Relaxed crystal structures

PN2H (Cc), relaxed in r2SCAN+rVV10:
{"group": "Cc", "cell": {"a": 6.54, "b": 6.452, "c": 4.862, "beta": 132.5}, "sites": [["P", "4a", 0, 0.1125, 0], ["N", "4a", 0.338, 0.1675, 0.2606], ["N", "4a", 0.9263, 0.0808, 0.246], ["H", "4a", 0.4223, 0.0982, 0.1681]]}

B4N4H3F3 (R3), relaxed in r2SCAN+rVV10:
{"group": "R3", "cell": {"a": 6.854, "c": 9.153}, "sites": [["B", "3a", 0, 0, 0.6667], ["N", "3a", 0, 0, 0.326], ["N", "9b", 0.4977, 0.097, 0.9985], ["H", "9b", 0.3387, 0.0688, 0.9972], ["B", "9b", 0.5161, 0.901, -0.0046], ["F", "9b", 0.7298, 0.9367, -0.0044]]}

PN2H (R3), relaxed in r2SCAN+rVV10:
{"group": "R3", "cell": {"a": 7.486, "c": 7.511}, "sites": [["P", "9b", 0.1977, 0.9764, 0], ["N", "9b", 0.2501, 0.9601, 0.2142], ["N", "9b", 0.2189, 0.1959, 0.9593], ["H", "9b", 0.1547, 0.8171, 0.2689]]}
